Relaxed structures from a DFT study of an adatom of S on free-standing monolayer TiS3

They can include metastable forms and reference structures, such as a clean host or a free molecule. Learned potentials proposed many of the starting structures, and made any amorphous part.

A slab (S145Ti48, charge +2), relaxed in r2SCAN+rVV10:
193
Lattice="20.407 0 0 0 20.027 0 0 0 22" pbc="T T F"
S 0 13.498 7.044
S 6.824 13.477 7.047
S 3.392 1.478 7.144
S 6.793 1.481 7.131
S 10.201 1.482 7.126
S 13.609 1.485 7.127
S 17.013 1.484 7.139
S 3.393 3.509 7.148
S 6.792 3.512 7.135
S 10.202 3.513 7.124
S 13.612 3.516 7.131
S 17.016 3.515 7.147
S 0.002 6.473 7.142
S 3.395 6.472 7.133
S 6.797 6.463 7.126
S 10.205 6.467 7.115
S 13.614 6.465 7.125
S 17.017 6.472 7.135
S 0.003 8.504 7.127
S 3.397 8.503 7.127
S 6.798 8.494 7.114
S 10.204 8.498 7.114
S 13.611 8.495 7.113
S 17.014 8.502 7.125
S 6.819 11.445 7.075
S 13.599 11.443 7.081
S 0.003 11.465 7.084
S 3.405 11.465 7.068
S 10.209 11.465 7.072
S 17.011 11.456 7.081
S 3.419 13.498 7.056
S 10.208 13.499 7.074
S 13.592 13.476 7.05
S 16.996 13.488 7.057
S -0.002 16.511 7.104
S 3.399 16.511 7.096
S 6.799 16.527 7.083
S 10.205 16.513 7.093
S 13.609 16.532 7.087
S 17.006 16.525 7.097
S 0.004 18.545 7.142
S 3.398 18.545 7.129
S 10.207 18.547 7.093
S 6.802 18.559 7.111
S 13.614 18.564 7.112
S 17.017 18.558 7.139
S 0 1.478 7.151
S 0.002 3.509 7.153
Ti 5.098 2.494 8.638
Ti 8.5 2.497 8.623
Ti 11.903 2.499 8.622
Ti 15.307 2.5 8.632
Ti 18.709 2.496 8.648
Ti 1.701 7.497 8.633
Ti 5.1 7.489 8.622
Ti 8.503 7.484 8.612
Ti 11.905 7.485 8.612
Ti 15.31 7.491 8.621
Ti 18.713 7.497 8.633
Ti 1.707 12.497 8.554
Ti 5.126 12.468 8.552
Ti 8.516 12.476 8.572
Ti 11.895 12.476 8.575
Ti 15.286 12.466 8.558
Ti 18.712 12.49 8.56
Ti 1.71 17.5 8.598
Ti 5.116 17.524 8.598
Ti 8.511 17.529 8.592
Ti 11.896 17.532 8.593
Ti 15.292 17.535 8.603
Ti 18.702 17.508 8.6
Ti 1.7 2.494 8.65
S 1.711 15.004 9.428
S 5.216 14.994 9.368
S 15.186 14.994 9.364
S 18.653 15.012 9.389
S 1.699 4.997 9.542
S 5.096 4.992 9.533
S 8.501 4.991 9.523
S 11.906 4.993 9.522
S 15.311 4.997 9.531
S 18.711 4.998 9.542
S 1.7 10.029 9.508
S 5.102 10.006 9.498
S 8.508 9.996 9.494
S 11.905 9.997 9.495
S 15.311 10.007 9.502
S 18.714 10.027 9.511
S 8.521 15.006 9.457
S 11.897 15.007 9.459
S 1.696 19.989 9.549
S 5.092 19.999 9.529
S 8.501 20.013 9.511
S 11.904 20.015 9.511
S 15.311 20.006 9.528
S 18.71 19.994 9.549
S 3.407 12.524 10.334
S 6.813 12.503 10.34
S 13.601 12.503 10.344
S 17.014 12.524 10.346
S 0.002 2.487 10.424
S 3.4 2.48 10.418
S 6.802 2.484 10.401
S 10.203 2.489 10.394
S 13.604 2.489 10.398
S 17.004 2.488 10.412
S 0.003 7.523 10.408
S 3.401 7.513 10.4
S 6.804 7.5 10.387
S 10.205 7.496 10.384
S 13.606 7.501 10.386
S 17.01 7.514 10.399
S 10.207 12.506 10.352
S 0.015 12.565 10.351
S 0.017 17.484 10.444
S 3.381 17.466 10.404
S 6.806 17.503 10.371
S 10.205 17.51 10.37
S 13.603 17.508 10.374
S 17.035 17.471 10.412
Ti 3.605 14.997 11.026
Ti 16.777 14.993 11.012
Ti 20.33 15.139 11.06
Ti 6.865 15.019 11.231
Ti 10.202 15.021 11.248
Ti 13.536 15.023 11.238
Ti 0.001 0.01 11.328
Ti 16.995 0.005 11.309
Ti 0.002 5.012 11.315
Ti 3.402 5.003 11.31
Ti 6.804 4.997 11.297
Ti 10.204 4.996 11.292
Ti 13.604 4.999 11.296
Ti 17.007 5.008 11.308
Ti 0.008 10.044 11.289
Ti 3.404 10.022 11.28
Ti 6.807 9.999 11.266
Ti 10.205 9.994 11.268
Ti 13.603 9.998 11.269
Ti 17.01 10.014 11.283
Ti 3.407 20.009 11.314
Ti 6.808 20.016 11.289
Ti 10.202 20.023 11.282
Ti 13.595 20.024 11.289
S 1.759 14.345 12.632
S 18.67 14.251 12.62
S 5.148 13.976 12.655
S 8.524 13.988 12.728
S 11.884 13.989 12.732
S 15.263 13.978 12.66
S 4.985 16.001 12.715
S 15.432 16.003 12.709
S 1.709 0.98 12.827
S 5.108 0.993 12.799
S 8.503 1.001 12.787
S 11.899 1.005 12.787
S 15.295 1.004 12.802
S 18.7 1.031 12.802
S 1.701 3.997 12.813
S 5.105 3.982 12.799
S 8.505 3.981 12.793
S 11.905 3.983 12.792
S 15.304 3.985 12.795
S 18.706 4.011 12.822
S 1.706 6.03 12.805
S 5.109 6.015 12.802
S 8.506 6.013 12.791
S 11.902 6.015 12.79
S 15.3 6.017 12.801
S 18.704 6.043 12.794
S 5.105 8.993 12.762
S 8.504 8.988 12.768
S 11.906 8.989 12.77
S 15.306 8.991 12.765
S 18.712 9.05 12.799
S 1.704 9.054 12.794
S 5.111 11.025 12.778
S 8.507 11.021 12.761
S 11.906 11.021 12.762
S 15.305 11.022 12.78
S 1.712 11.093 12.764
S 18.708 11.085 12.762
S 8.484 16.025 12.762
S 11.922 16.027 12.766
S 1.698 18.969 12.806
S 5.117 18.986 12.797
S 8.509 18.995 12.778
S 11.897 18.999 12.778
S 15.286 18.998 12.791
S 18.69 19.026 12.824
S 19.199 16.099 13.368
S 1.899 15.847 14.06
S 0.086 15.679 14.956

A slab (S145Ti48, charge +2), relaxed in r2SCAN+rVV10:
193
Lattice="20.407 0 0 0 20.027 0 0 0 22" pbc="T T F"
S 3.405 1.517 7.322
S 6.804 1.498 7.324
S 10.204 1.495 7.324
S 13.603 1.511 7.32
S 3.404 3.548 7.346
S 6.808 3.531 7.327
S 10.205 3.529 7.327
S 13.606 3.542 7.343
S 6.791 11.477 7.341
S 10.2 11.473 7.335
S 6.793 13.509 7.339
S 10.198 13.505 7.335
S 13.602 13.486 7.329
S 3.409 16.476 7.324
S 6.808 16.491 7.31
S 10.201 16.491 7.307
S 13.6 16.476 7.316
S 0.007 18.53 7.334
S 3.418 18.509 7.298
S 6.811 18.525 7.311
S 10.202 18.525 7.309
S 13.597 18.508 7.293
S 17.013 18.529 7.335
S 0.006 1.49 7.352
S 17.006 1.487 7.351
S -0.002 3.523 7.362
S 17.012 3.52 7.36
S 3.383 6.497 7.373
S 6.792 6.491 7.357
S 10.205 6.487 7.354
S 13.617 6.485 7.372
S 17.014 6.488 7.39
S 20.399 6.494 7.392
S 3.385 8.528 7.38
S 6.795 8.522 7.357
S 10.207 8.518 7.355
S 13.617 8.515 7.372
S 17.011 8.519 7.393
S 20.397 8.525 7.395
S 3.379 11.481 7.371
S 13.612 11.456 7.358
S 17.024 11.49 7.387
S 20.396 11.498 7.402
S 3.386 13.512 7.359
S 17.008 13.52 7.379
S 20.396 13.53 7.387
S 17.018 16.497 7.352
S 20.404 16.497 7.359
Ti 1.719 2.519 8.838
Ti 5.118 2.52 8.827
Ti 8.505 2.51 8.824
Ti 11.892 2.514 8.826
Ti 15.29 2.513 8.835
Ti 18.709 2.491 8.848
Ti 8.5 7.504 8.849
Ti 5.101 12.496 8.845
Ti 8.496 12.492 8.833
Ti 11.891 12.484 8.835
Ti 1.735 17.511 8.814
Ti 5.124 17.505 8.811
Ti 8.504 17.509 8.809
Ti 11.884 17.505 8.807
Ti 15.28 17.511 8.803
Ti 18.715 17.535 8.846
Ti 1.693 7.508 8.887
Ti 5.097 7.508 8.86
Ti 11.903 7.5 8.856
Ti 15.309 7.499 8.882
Ti 18.705 7.503 8.896
Ti 1.7 12.51 8.88
Ti 15.292 12.484 8.851
Ti 18.709 12.523 8.896
S 1.816 20.017 9.632
S 15.196 20.004 9.627
S 5.102 5.004 9.749
S 8.503 5 9.74
S 11.904 4.998 9.747
S 8.499 10.003 9.746
S 1.711 15.022 9.746
S 5.112 15.009 9.72
S 8.508 15.008 9.711
S 11.9 15.004 9.71
S 15.249 15.003 9.684
S 5.124 20.021 9.698
S 8.506 20.019 9.702
S 11.89 20.016 9.699
S 18.714 0.002 9.755
S 1.693 4.991 9.77
S 15.312 4.987 9.768
S 18.707 4.975 9.782
S 1.689 10.016 9.785
S 5.095 10.006 9.759
S 11.902 9.999 9.754
S 15.311 10.006 9.777
S 18.703 10.022 9.796
S 18.708 15.066 9.805
S 3.418 2.497 10.606
S 6.81 2.495 10.601
S 10.201 2.492 10.601
S 13.593 2.488 10.604
S 17.009 2.459 10.636
S 20.405 2.46 10.641
S 3.402 7.503 10.643
S 6.803 7.503 10.626
S 10.2 7.5 10.624
S 13.6 7.496 10.638
S 3.411 12.516 10.632
S 6.805 12.509 10.612
S 10.197 12.507 10.608
S 13.588 12.506 10.617
S 3.427 17.519 10.591
S 6.813 17.515 10.589
S 10.201 17.512 10.587
S 13.587 17.51 10.585
S 16.995 17.539 10.619
S 0.028 17.56 10.615
S 17.009 7.494 10.667
S 20.399 7.497 10.669
S 16.992 12.535 10.653
S 20.403 12.546 10.672
Ti 16.792 0.003 11.313
Ti 0.23 20.021 11.319
Ti 16.835 15.008 11.39
Ti 3.487 0 11.48
Ti 3.409 5.001 11.528
Ti 6.806 5.003 11.515
Ti 10.199 5.001 11.515
Ti 13.597 4.995 11.526
Ti 3.404 10.006 11.541
Ti 6.803 10.003 11.522
Ti 10.196 10 11.52
Ti 13.594 9.998 11.533
Ti 0.082 15.046 11.527
Ti 3.45 15.01 11.502
Ti 6.817 15.009 11.493
Ti 10.183 15.009 11.49
Ti 13.534 15.011 11.498
Ti 6.827 20.021 11.484
Ti 10.186 20.019 11.483
Ti 13.531 20.017 11.48
Ti 0.002 4.978 11.556
Ti 17.004 4.976 11.554
Ti 0 10.014 11.564
Ti 16.999 10.003 11.562
S 18.7 0.037 12.946
S 1.717 1.018 12.94
S 15.299 1.003 12.947
S 1.711 19.014 12.948
S 15.318 18.998 12.937
S 5.131 1.013 12.989
S 8.509 1.008 12.986
S 11.888 1.006 12.988
S 18.706 3.892 13.007
S 1.715 3.978 13.047
S 5.11 3.981 13.016
S 8.502 3.98 13.011
S 11.894 3.976 13.015
S 15.29 3.968 13.04
S 1.708 6.009 13.029
S 5.109 6.013 13.023
S 8.504 6.013 13.016
S 11.899 6.008 13.021
S 15.297 6 13.032
S 1.706 8.993 13.048
S 5.107 8.991 13.03
S 8.5 8.989 13.02
S 11.891 8.987 13.026
S 15.287 8.981 13.038
S 5.109 11.023 13.028
S 8.503 11.022 13.018
S 11.896 11.019 13.022
S 18.702 11.058 13.033
S 1.739 14.003 13.01
S 5.125 13.999 13.004
S 8.502 13.996 12.993
S 11.872 13.994 12.996
S 15.251 13.987 12.961
S 1.772 16.037 13.026
S 5.134 16.034 12.995
S 8.511 16.03 12.992
S 11.895 16.03 13
S 15.321 16.019 12.989
S 18.832 16.257 13.002
S 5.121 19.003 12.988
S 8.506 19 12.984
S 11.893 18.997 12.986
S 18.706 5.929 13.087
S 18.7 9.022 13.081
S 1.708 11.025 13.052
S 15.294 11.013 13.052
S 18.675 14.232 13.122
S 19.616 17.414 14.707
S 18.385 18.953 14.703

A slab (S145Ti48, charge +2, net moment 2 μB), relaxed in r2SCAN+rVV10:
193
Lattice="20.407 0 0 0 20.027 0 0 0 22" pbc="T T F"
S 6.819 13.486 7.044
S 20.402 13.51 7.046
S 0.002 1.476 7.128
S 3.396 1.479 7.122
S 6.796 1.482 7.115
S 10.202 1.481 7.111
S 13.609 1.481 7.112
S 17.012 1.48 7.119
S 0.001 3.508 7.134
S 3.394 3.511 7.132
S 6.793 3.513 7.12
S 10.202 3.512 7.11
S 13.612 3.513 7.116
S 17.014 3.512 7.129
S 0.003 6.477 7.127
S 3.395 6.478 7.122
S 6.795 6.469 7.116
S 10.203 6.472 7.105
S 13.611 6.47 7.112
S 17.014 6.474 7.121
S 0.002 8.509 7.114
S 3.398 8.509 7.114
S 6.798 8.5 7.105
S 10.203 8.504 7.104
S 13.609 8.501 7.103
S 17.012 8.505 7.111
S 0.002 11.476 7.075
S 3.398 11.477 7.07
S 6.811 11.454 7.074
S 10.206 11.472 7.07
S 13.598 11.458 7.077
S 17.002 11.464 7.072
S 3.41 13.51 7.057
S 10.206 13.505 7.07
S 13.591 13.49 7.054
S 16.988 13.496 7.051
S -0.001 16.506 7.085
S 3.409 16.51 7.077
S 6.807 16.522 7.073
S 10.208 16.508 7.084
S 13.61 16.519 7.08
S 17.01 16.516 7.086
S 3.399 18.544 7.105
S 10.206 18.542 7.084
S 17.014 18.548 7.116
S 20.403 18.541 7.111
S 6.801 18.554 7.096
S 13.61 18.551 7.096
Ti 5.116 12.484 8.549
Ti 18.704 12.503 8.548
Ti 1.7 2.489 8.629
Ti 5.097 2.491 8.62
Ti 8.501 2.496 8.608
Ti 11.905 2.496 8.606
Ti 15.309 2.493 8.615
Ti 18.71 2.489 8.628
Ti 1.699 7.502 8.619
Ti 5.098 7.497 8.612
Ti 8.502 7.49 8.602
Ti 11.905 7.49 8.601
Ti 15.309 7.494 8.607
Ti 18.711 7.5 8.618
Ti 1.695 12.516 8.556
Ti 8.512 12.485 8.567
Ti 11.898 12.486 8.572
Ti 15.291 12.481 8.559
Ti 1.7 17.501 8.574
Ti 5.108 17.52 8.58
Ti 8.51 17.525 8.581
Ti 11.902 17.524 8.583
Ti 15.301 17.521 8.586
Ti 18.71 17.505 8.591
S 1.7 15.021 9.434
S 5.204 14.998 9.373
S 15.207 15.002 9.395
S 18.639 15.001 9.399
S 1.7 4.997 9.529
S 5.096 4.995 9.522
S 8.501 4.994 9.513
S 11.905 4.994 9.511
S 15.31 4.995 9.518
S 18.711 4.995 9.527
S 1.7 10.026 9.5
S 5.099 10.01 9.494
S 8.506 9.999 9.491
S 11.904 9.998 9.492
S 15.308 10.004 9.494
S 18.711 10.016 9.498
S 8.515 15.007 9.459
S 11.887 15.008 9.464
S 1.7 19.999 9.524
S 5.094 20.004 9.513
S 8.502 20.017 9.5
S 11.905 20.017 9.5
S 15.311 20.008 9.511
S 18.709 19.998 9.525
S -0.001 12.546 10.344
S 3.397 12.528 10.329
S 6.809 12.506 10.331
S 10.205 12.505 10.343
S 13.603 12.503 10.338
S 17.015 12.514 10.336
S 0.002 2.484 10.398
S 3.4 2.482 10.396
S 6.802 2.488 10.381
S 10.204 2.492 10.375
S 13.604 2.49 10.378
S 17.005 2.486 10.39
S 0.003 7.518 10.388
S 3.399 7.513 10.385
S 6.803 7.502 10.373
S 10.204 7.497 10.369
S 13.605 7.5 10.371
S 17.008 7.508 10.38
S 0.027 17.482 10.399
S 3.381 17.473 10.378
S 6.806 17.508 10.353
S 10.206 17.514 10.354
S 13.607 17.51 10.357
S 17.031 17.481 10.384
Ti 3.564 15.004 11.033
Ti 16.864 14.999 11.065
Ti 20.308 15.058 11.146
Ti 6.851 15.028 11.225
Ti 10.208 15.027 11.242
Ti 13.57 15.025 11.234
Ti 0.001 5.004 11.296
Ti 3.4 5.001 11.294
Ti 6.802 4.997 11.284
Ti 10.204 4.996 11.279
Ti 13.605 4.997 11.281
Ti 17.007 5.001 11.29
Ti 0.004 10.047 11.275
Ti 3.398 10.031 11.273
Ti 6.803 10.007 11.259
Ti 10.205 10.001 11.261
Ti 13.606 10.004 11.261
Ti 17.011 10.016 11.268
Ti 0.001 20 11.297
Ti 3.402 20 11.292
Ti 6.805 20.014 11.273
Ti 10.204 20.021 11.267
Ti 13.6 20.018 11.272
Ti 17.001 20.013 11.288
S 1.708 11.102 12.749
S 5.145 13.986 12.652
S 8.516 13.994 12.719
S 11.872 13.994 12.724
S 15.232 13.988 12.682
S 18.6 14.161 12.697
S 1.766 14.401 12.675
S 4.975 16.008 12.708
S 15.444 16.007 12.724
S 1.701 0.963 12.798
S 5.102 0.991 12.778
S 8.503 1.001 12.771
S 11.906 1.002 12.772
S 15.308 0.998 12.78
S 18.714 1.004 12.776
S 1.701 3.991 12.795
S 5.104 3.982 12.783
S 8.504 3.981 12.778
S 11.903 3.981 12.777
S 15.302 3.981 12.78
S 18.704 3.997 12.8
S 1.702 6.025 12.787
S 5.106 6.014 12.787
S 8.506 6.014 12.777
S 11.904 6.013 12.776
S 15.303 6.014 12.784
S 18.705 6.03 12.78
S 5.101 8.998 12.751
S 8.501 8.992 12.758
S 11.903 8.991 12.759
S 15.303 8.993 12.754
S 18.707 9.035 12.775
S 1.698 9.063 12.787
S 5.108 11.03 12.771
S 8.506 11.024 12.756
S 11.909 11.023 12.757
S 15.312 11.025 12.767
S 18.711 11.07 12.758
S 8.481 16.028 12.76
S 11.932 16.027 12.762
S 1.702 18.952 12.778
S 5.118 18.985 12.779
S 8.509 18.996 12.761
S 11.894 18.997 12.761
S 15.281 18.992 12.774
S 18.684 18.998 12.797
S 19.182 16.065 13.203
S 1.867 15.892 14.152
S 0.046 15.765 14.956

A slab (S145Ti48), relaxed in r2SCAN+rVV10:
193
Lattice="20.407 0 0 0 20.027 0 0 0 22" pbc="T T F"
S 0.001 1.476 7.146
S 13.601 1.474 7.15
S 17.003 1.476 7.146
S 0.002 3.51 7.143
S 3.404 3.508 7.147
S 13.602 3.508 7.146
S 17.004 3.51 7.143
S 0 6.485 7.14
S 3.404 6.481 7.145
S 6.803 6.483 7.146
S 10.202 6.483 7.146
S 13.602 6.481 7.145
S 17.005 6.486 7.14
S 0.001 8.52 7.143
S 3.405 8.516 7.142
S 6.804 8.517 7.148
S 10.202 8.517 7.147
S 13.602 8.516 7.142
S 17.005 8.52 7.143
S 3.406 11.486 7.147
S 6.803 11.492 7.149
S 10.202 11.491 7.149
S 13.599 11.486 7.148
S 17.009 11.495 7.147
S 20.403 11.495 7.147
S 3.41 13.521 7.141
S 13.598 13.521 7.141
S 3.403 1.474 7.15
S 6.802 1.475 7.152
S 10.202 1.475 7.152
S 6.803 3.509 7.152
S 10.202 3.509 7.151
S 0 13.529 7.153
S 6.806 13.526 7.153
S 10.202 13.526 7.152
S 17.009 13.529 7.154
S -0.002 16.494 7.175
S 3.393 16.496 7.168
S 6.798 16.498 7.156
S 10.205 16.498 7.157
S 13.61 16.496 7.169
S 17.005 16.494 7.176
S 0 18.529 7.174
S 3.397 18.53 7.164
S 6.802 18.533 7.158
S 10.207 18.533 7.158
S 13.612 18.53 7.164
S 17.009 18.529 7.174
Ti 1.701 2.494 8.646
Ti 15.304 2.494 8.646
Ti 18.706 2.495 8.644
Ti 1.702 7.5 8.641
Ti 5.103 7.499 8.646
Ti 8.503 7.499 8.648
Ti 11.903 7.5 8.646
Ti 15.304 7.5 8.641
Ti 18.706 7.502 8.642
Ti 1.708 12.501 8.64
Ti 15.299 12.501 8.641
Ti 5.102 2.493 8.652
Ti 8.502 2.493 8.653
Ti 11.903 2.493 8.651
Ti 5.105 12.506 8.651
Ti 8.503 12.507 8.652
Ti 11.902 12.506 8.651
Ti 18.707 12.514 8.657
Ti 1.699 17.515 8.673
Ti 5.101 17.516 8.66
Ti 8.503 17.515 8.656
Ti 11.904 17.516 8.66
Ti 15.307 17.515 8.674
Ti 18.707 17.511 8.673
S 1.702 4.998 9.537
S 5.103 4.997 9.542
S 8.503 4.997 9.543
S 11.903 4.997 9.541
S 15.304 4.998 9.537
S 18.706 5.002 9.535
S 1.703 10 9.538
S 5.104 10.003 9.541
S 8.503 10.003 9.543
S 11.903 10.003 9.541
S 15.304 10 9.538
S 18.707 10.011 9.541
S 1.72 14.997 9.547
S 5.104 15.011 9.55
S 8.504 15.011 9.547
S 11.904 15.011 9.55
S 15.287 14.998 9.547
S 8.502 20.017 9.55
S 18.706 20.023 9.548
S 18.707 15.037 9.572
S 1.701 20.017 9.551
S 5.101 20.018 9.551
S 11.904 20.018 9.551
S 15.303 20.017 9.551
S 0.001 2.501 10.41
S 3.4 2.496 10.417
S 6.802 2.494 10.419
S 10.203 2.494 10.419
S 13.605 2.496 10.416
S 17.004 2.501 10.409
S 0.002 7.501 10.407
S 3.401 7.5 10.411
S 6.802 7.5 10.415
S 10.204 7.5 10.415
S 13.605 7.501 10.412
S 17.004 7.501 10.407
S 0.016 12.499 10.408
S 3.404 12.504 10.417
S 6.803 12.507 10.419
S 10.203 12.507 10.419
S 13.602 12.505 10.417
S 16.991 12.499 10.409
S -0.002 17.509 10.449
S 3.404 17.514 10.432
S 6.803 17.514 10.425
S 10.203 17.514 10.425
S 13.602 17.514 10.432
S 17.008 17.509 10.45
Ti 17.007 0.012 11.317
Ti 20.404 0.011 11.318
Ti -0.001 5.001 11.303
Ti 3.4 4.998 11.307
Ti 6.802 4.997 11.31
Ti 10.204 4.997 11.31
Ti 13.605 4.999 11.307
Ti 17.006 5.001 11.303
Ti 0 10 11.309
Ti 3.402 10 11.307
Ti 6.803 10.002 11.31
Ti 10.204 10.002 11.31
Ti 13.605 10 11.307
Ti 17.007 10 11.309
Ti 0.055 14.996 11.309
Ti 3.414 15.008 11.324
Ti 6.805 15.011 11.315
Ti 10.2 15.011 11.315
Ti 13.592 15.01 11.324
Ti 16.951 15 11.308
Ti 3.398 20.022 11.32
Ti 6.801 20.019 11.317
Ti 10.204 20.019 11.317
Ti 13.607 20.023 11.32
S 18.702 13.889 12.654
S 1.706 1.021 12.819
S 5.104 1.011 12.818
S 8.503 1.01 12.816
S 11.902 1.011 12.818
S 15.301 1.021 12.82
S 18.707 1.044 12.809
S 1.697 3.986 12.808
S 5.099 3.981 12.809
S 8.503 3.981 12.811
S 11.906 3.981 12.809
S 15.308 3.986 12.807
S 18.706 3.98 12.796
S 1.7 6.02 12.802
S 5.101 6.015 12.809
S 8.503 6.015 12.81
S 11.905 6.015 12.809
S 15.305 6.02 12.802
S 18.706 6.014 12.812
S 1.7 8.986 12.813
S 5.102 8.983 12.808
S 8.503 8.985 12.81
S 11.904 8.984 12.809
S 15.306 8.986 12.812
S 18.706 8.956 12.777
S 1.702 11.02 12.801
S 5.101 11.018 12.809
S 8.503 11.019 12.811
S 11.906 11.018 12.809
S 15.305 11.02 12.802
S 18.707 10.993 12.841
S 1.715 13.99 12.838
S 5.112 13.99 12.817
S 8.502 13.992 12.815
S 11.893 13.99 12.817
S 15.287 13.99 12.834
S 1.707 16.025 12.816
S 5.109 16.025 12.823
S 8.504 16.027 12.817
S 11.9 16.025 12.824
S 15.306 16.025 12.82
S 1.692 19.014 12.822
S 5.099 19.003 12.818
S 8.502 19.002 12.818
S 11.904 19.004 12.818
S 15.31 19.014 12.821
S 18.704 19.04 12.798
S 18.72 15.932 12.995
S 18.745 16.46 14.86

A slab (S145Ti48), relaxed in r2SCAN+rVV10:
193
Lattice="20.407 0 0 0 20.027 0 0 0 22" pbc="T T F"
S 0.001 8.518 7.447
S 17.005 8.518 7.447
S 0.001 11.489 7.444
S 17.004 11.489 7.445
S 0.001 1.481 7.463
S 3.4 1.475 7.47
S 6.801 1.473 7.474
S 10.203 1.473 7.475
S 13.605 1.475 7.471
S 17.003 1.481 7.466
S 0.003 3.516 7.455
S 3.402 3.509 7.47
S 6.802 3.508 7.473
S 10.204 3.507 7.473
S 13.604 3.509 7.472
S 17.002 3.516 7.456
S 0 6.484 7.452
S 3.407 6.481 7.454
S 6.805 6.48 7.462
S 10.202 6.48 7.462
S 13.6 6.481 7.455
S 17.006 6.484 7.453
S 3.408 8.516 7.453
S 6.805 8.515 7.46
S 10.202 8.514 7.46
S 13.599 8.516 7.453
S 3.408 11.491 7.45
S 6.805 11.492 7.458
S 10.202 11.492 7.459
S 13.598 11.491 7.451
S 0.001 13.523 7.45
S 3.407 13.526 7.452
S 6.805 13.527 7.46
S 10.202 13.527 7.46
S 13.6 13.526 7.453
S 17.007 13.523 7.45
S 0.002 16.493 7.452
S 3.401 16.5 7.467
S 6.801 16.501 7.47
S 10.203 16.501 7.471
S 13.603 16.499 7.47
S 17 16.493 7.454
S 0.003 18.528 7.461
S 3.402 18.535 7.468
S 6.803 18.535 7.473
S 10.205 18.535 7.473
S 13.606 18.534 7.469
S 17.004 18.528 7.463
Ti 1.703 7.504 8.948
Ti 15.303 7.503 8.949
Ti 1.703 12.504 8.946
Ti 15.304 12.504 8.947
Ti 18.707 12.502 8.95
Ti 18.707 17.504 8.949
Ti 1.699 2.503 8.966
Ti 5.1 2.492 8.972
Ti 8.502 2.492 8.974
Ti 11.905 2.492 8.973
Ti 15.306 2.502 8.969
Ti 18.706 2.505 8.951
Ti 5.103 7.499 8.959
Ti 8.503 7.499 8.962
Ti 11.904 7.499 8.96
Ti 18.707 7.505 8.952
Ti 5.103 12.508 8.957
Ti 8.503 12.508 8.961
Ti 11.904 12.508 8.958
Ti 1.699 17.506 8.964
Ti 5.1 17.516 8.97
Ti 8.503 17.516 8.972
Ti 11.905 17.516 8.972
Ti 15.306 17.507 8.966
S 1.703 10.004 9.844
S 5.104 10.004 9.85
S 15.304 10.004 9.845
S 18.707 10.004 9.844
S 18.703 20.018 9.849
S 1.698 5.004 9.858
S 5.102 4.995 9.86
S 8.503 4.994 9.862
S 11.904 4.995 9.86
S 15.309 5.003 9.86
S 18.707 5.001 9.856
S 8.503 10.004 9.853
S 11.902 10.004 9.85
S 1.698 15.004 9.855
S 5.102 15.013 9.857
S 8.503 15.013 9.859
S 11.904 15.013 9.858
S 15.309 15.004 9.857
S 18.707 15.007 9.853
S 1.68 20.017 9.871
S 5.09 20.017 9.869
S 8.5 20.017 9.871
S 11.91 20.017 9.87
S 15.315 20.017 9.871
S 3.394 2.493 10.737
S 6.8 2.491 10.74
S 10.205 2.491 10.741
S 13.611 2.494 10.738
S 17.011 2.516 10.726
S 20.405 2.515 10.724
S 0.008 7.51 10.711
S 3.4 7.502 10.723
S 6.802 7.5 10.728
S 10.204 7.5 10.728
S 13.606 7.502 10.723
S 16.999 7.51 10.711
S 0.008 12.498 10.709
S 3.4 12.506 10.721
S 6.802 12.508 10.726
S 10.204 12.508 10.727
S 13.606 12.506 10.721
S 16.999 12.498 10.709
S -0.002 17.493 10.721
S 3.394 17.515 10.735
S 6.8 17.516 10.738
S 10.205 17.516 10.739
S 13.611 17.514 10.736
S 17.012 17.492 10.724
Ti 3.397 5.004 11.624
Ti 6.801 4.999 11.627
Ti 10.205 4.999 11.628
Ti 13.609 5.004 11.625
Ti 17.016 5.022 11.637
Ti 20.398 5.022 11.636
Ti 3.4 10.004 11.614
Ti 6.802 10.004 11.619
Ti 10.204 10.004 11.619
Ti 13.607 10.004 11.614
Ti 17.01 10.004 11.616
Ti 20.404 10.004 11.616
Ti 3.397 15.004 11.621
Ti 6.801 15.009 11.625
Ti 10.205 15.009 11.625
Ti 13.609 15.004 11.622
Ti 17.017 14.985 11.634
Ti 20.398 14.986 11.633
Ti 3.388 20.017 11.635
Ti 6.797 20.017 11.636
Ti 10.207 20.017 11.636
Ti 13.617 20.017 11.637
Ti 17.015 20.017 11.63
Ti 20.393 20.017 11.634
S 18.692 1.358 12.969
S 18.708 6.136 13.045
S 18.708 13.871 13.041
S 18.69 18.648 12.966
S 1.669 1.007 13.133
S 5.087 1.008 13.134
S 8.501 1.007 13.135
S 11.914 1.007 13.136
S 15.331 1.006 13.135
S 1.7 3.988 13.119
S 5.099 3.985 13.126
S 8.503 3.983 13.129
S 11.907 3.984 13.126
S 15.307 3.988 13.12
S 1.7 6.022 13.136
S 5.1 6.019 13.125
S 8.503 6.017 13.127
S 11.906 6.018 13.126
S 15.307 6.023 13.136
S 1.7 8.988 13.113
S 5.1 8.988 13.117
S 8.503 8.987 13.12
S 11.906 8.987 13.117
S 15.306 8.988 13.114
S 18.707 8.982 13.118
S 1.7 11.022 13.113
S 5.1 11.022 13.117
S 8.503 11.021 13.12
S 11.906 11.021 13.118
S 15.307 11.022 13.113
S 18.707 11.027 13.118
S 1.699 13.986 13.133
S 5.1 13.989 13.122
S 8.503 13.991 13.124
S 11.906 13.989 13.123
S 15.307 13.986 13.134
S 1.7 16.02 13.115
S 5.099 16.023 13.123
S 8.504 16.025 13.126
S 11.908 16.023 13.124
S 15.308 16.02 13.116
S 1.667 19.001 13.134
S 5.086 19 13.135
S 8.5 18.999 13.134
S 11.913 18.999 13.135
S 15.33 19.001 13.135
S 18.707 4.084 13.222
S 18.707 15.923 13.22
S 18.741 20.015 14.556
